Relaxed surfaces of HfMoN (P4/nmm)

Miller indices refer to the conventional cell with roughly a = 3.2 Å, c = 7.8 Å. A slab's termination, or an adsorbate's site, needn't be the most stable one. Unless it was free, the lattice is the bulk crystal's, which may come from another functional.

A (100) slab (12 Hf, 12 Mo and 12 N atoms), relaxed in r2SCAN:
36
Lattice="6.3564 0 0 0 7.807 0 0 0 24.5346" pbc="T T F"
N 3.973 1.014 7.612
Mo 3.973 3.227 7.715
Hf 3.973 6.734 7.721
Mo 2.457 4.525 9.106
Mo 5.488 4.525 9.106
N 2.437 6.789 9.073
N 5.508 6.789 9.073
Hf 2.461 1.226 9.16
Hf 5.484 1.226 9.16
N 0.795 0.999 10.64
Hf 0.795 6.59 10.568
N 3.973 1.015 10.685
Mo 0.795 3.216 10.665
Mo 3.973 3.256 10.669
Hf 3.973 6.512 10.771
Hf 2.384 1.222 12.267
Hf 5.562 1.222 12.267
Mo 2.384 4.595 12.267
Mo 5.562 4.595 12.267
N 2.384 6.8 12.267
N 5.562 6.8 12.267
N 0.795 1.015 13.85
Hf 0.795 6.512 13.763
N 3.973 0.999 13.894
Mo 3.973 3.216 13.87
Mo 0.795 3.256 13.866
Hf 3.973 6.59 13.966
Hf 2.306 1.226 15.375
Hf 5.64 1.226 15.375
Mo 2.31 4.525 15.428
Mo 5.635 4.525 15.428
N 2.33 6.789 15.461
N 5.615 6.789 15.461
Mo 0.795 3.227 16.82
Hf 0.795 6.734 16.814
N 0.795 1.014 16.922

A (100) slab with O added as an adsorbate (12 Hf, 12 Mo, 12 N and 1 O atoms), relaxed in r2SCAN with the first 21 atoms held:
37
Lattice="6.3564 0 0 0 7.807 0 0 0 24.5346" pbc="T T F"
N 3.973 1.014 6.362
Mo 3.973 3.227 6.465
Hf 3.973 6.734 6.471
N 2.437 6.789 7.823
N 5.508 6.789 7.823
Hf 2.461 1.226 7.91
Hf 5.484 1.226 7.91
Mo 2.457 4.525 7.856
Mo 5.488 4.525 7.856
Hf 0.795 6.59 9.318
N 0.795 0.999 9.39
N 3.973 1.015 9.435
Mo 0.795 3.216 9.415
Mo 3.973 3.256 9.419
Hf 3.973 6.512 9.521
Hf 2.384 1.222 11.017
Hf 5.562 1.222 11.017
Mo 2.384 4.595 11.017
Mo 5.562 4.595 11.017
N 2.384 6.8 11.017
N 5.562 6.8 11.017
Hf 0.795 6.562 12.508
N 0.795 1.049 12.572
N 3.973 1.029 12.637
Mo 0.795 3.241 12.643
Mo 3.973 3.249 12.598
Hf 3.973 6.616 12.708
Mo 2.329 4.505 14.165
Mo 5.617 4.505 14.165
N 2.297 6.739 14.178
N 5.648 6.739 14.178
Hf 2.431 1.207 14.33
Hf 5.514 1.207 14.33
O 3.973 1.141 15.523
Mo 0.795 3.247 15.584
Hf 0.795 6.718 15.569
N 0.795 0.979 15.693

A (100) slab with O added as an adsorbate (12 Hf, 12 Mo, 12 N and 1 O atoms), relaxed in r2SCAN with the first 21 atoms held:
37
Lattice="6.3564 0 0 0 7.807 0 0 0 24.5346" pbc="T T F"
N 3.973 1.014 6.362
Mo 3.973 3.227 6.465
Hf 3.973 6.734 6.471
N 2.437 6.789 7.823
N 5.508 6.789 7.823
Hf 2.461 1.226 7.91
Hf 5.484 1.226 7.91
Mo 2.457 4.525 7.856
Mo 5.488 4.525 7.856
Hf 0.795 6.59 9.318
N 0.795 0.999 9.39
N 3.973 1.015 9.435
Mo 0.795 3.216 9.415
Mo 3.973 3.256 9.419
Hf 3.973 6.512 9.521
Hf 2.384 1.222 11.017
Hf 5.562 1.222 11.017
Mo 2.384 4.595 11.017
Mo 5.562 4.595 11.017
N 2.384 6.8 11.017
N 5.562 6.8 11.017
Hf 0.798 6.517 12.515
N 0.809 1.022 12.602
N 3.981 1.006 12.63
Mo 3.981 3.228 12.63
Mo 0.793 3.256 12.62
Hf 3.976 6.591 12.712
Hf 2.33 1.185 14.123
Hf 5.658 1.267 14.122
Mo 2.318 4.484 14.159
Mo 5.641 4.577 14.201
N 2.325 6.753 14.219
N 5.616 6.832 14.168
Mo 0.758 3.237 15.648
Hf 0.731 6.706 15.582
N 0.837 1.069 15.673
O 6.242 4.967 16.308

A (100) slab (12 Hf, 12 Mo and 12 N atoms), relaxed in HSE06+D4 with the first 21 atoms held:
36
Lattice="6.3564 0 0 0 7.807 0 0 0 24.5346" pbc="T T F"
N 3.973 1.014 6.362
Mo 3.973 3.227 6.465
Hf 3.973 6.734 6.471
N 2.437 6.789 7.823
N 5.508 6.789 7.823
Hf 2.461 1.226 7.91
Hf 5.484 1.226 7.91
Mo 2.457 4.525 7.856
Mo 5.488 4.525 7.856
Hf 0.795 6.59 9.318
N 0.795 0.999 9.39
N 3.973 1.015 9.435
Mo 0.795 3.216 9.415
Mo 3.973 3.256 9.419
Hf 3.973 6.512 9.521
Hf 2.384 1.222 11.017
Hf 5.562 1.222 11.017
Mo 2.384 4.595 11.017
Mo 5.562 4.595 11.017
N 2.384 6.8 11.017
N 5.562 6.8 11.017
Hf 0.795 6.523 12.496
N 0.795 1.035 12.583
N 3.973 1.02 12.629
Mo 3.973 3.224 12.601
Mo 0.795 3.262 12.59
Hf 3.973 6.608 12.701
Hf 2.304 1.235 14.099
Hf 5.641 1.235 14.099
Mo 2.281 4.52 14.123
Mo 5.665 4.52 14.123
N 2.325 6.79 14.178
N 5.62 6.79 14.178
Mo 0.795 3.228 15.519
Hf 0.795 6.746 15.528
N 0.795 1.015 15.639

A (100) slab with O added as an adsorbate (12 Hf, 12 Mo, 12 N and 1 O atoms), relaxed in HSE06+D4 with the first 21 atoms held:
37
Lattice="6.3564 0 0 0 7.807 0 0 0 24.5346" pbc="T T F"
N 3.973 1.014 6.362
Mo 3.973 3.227 6.465
Hf 3.973 6.734 6.471
N 2.437 6.789 7.823
N 5.508 6.789 7.823
Hf 2.461 1.226 7.91
Hf 5.484 1.226 7.91
Mo 2.457 4.525 7.856
Mo 5.488 4.525 7.856
Hf 0.795 6.59 9.318
N 0.795 0.999 9.39
N 3.973 1.015 9.435
Mo 0.795 3.216 9.415
Mo 3.973 3.256 9.419
Hf 3.973 6.512 9.521
Hf 2.384 1.222 11.017
Hf 5.562 1.222 11.017
Mo 2.384 4.595 11.017
Mo 5.562 4.595 11.017
N 2.384 6.8 11.017
N 5.562 6.8 11.017
Hf 0.799 6.528 12.494
N 0.808 1.041 12.587
N 3.982 1.025 12.615
Mo 3.982 3.235 12.603
Mo 0.792 3.264 12.6
Hf 3.976 6.608 12.696
Hf 2.33 1.19 14.098
Hf 5.66 1.267 14.097
Mo 2.292 4.475 14.109
N 5.621 6.831 14.134
Mo 5.66 4.577 14.151
N 2.32 6.753 14.18
Hf 0.737 6.708 15.543
N 0.843 1.064 15.641
Mo 0.763 3.243 15.591
O 6.227 4.957 16.224
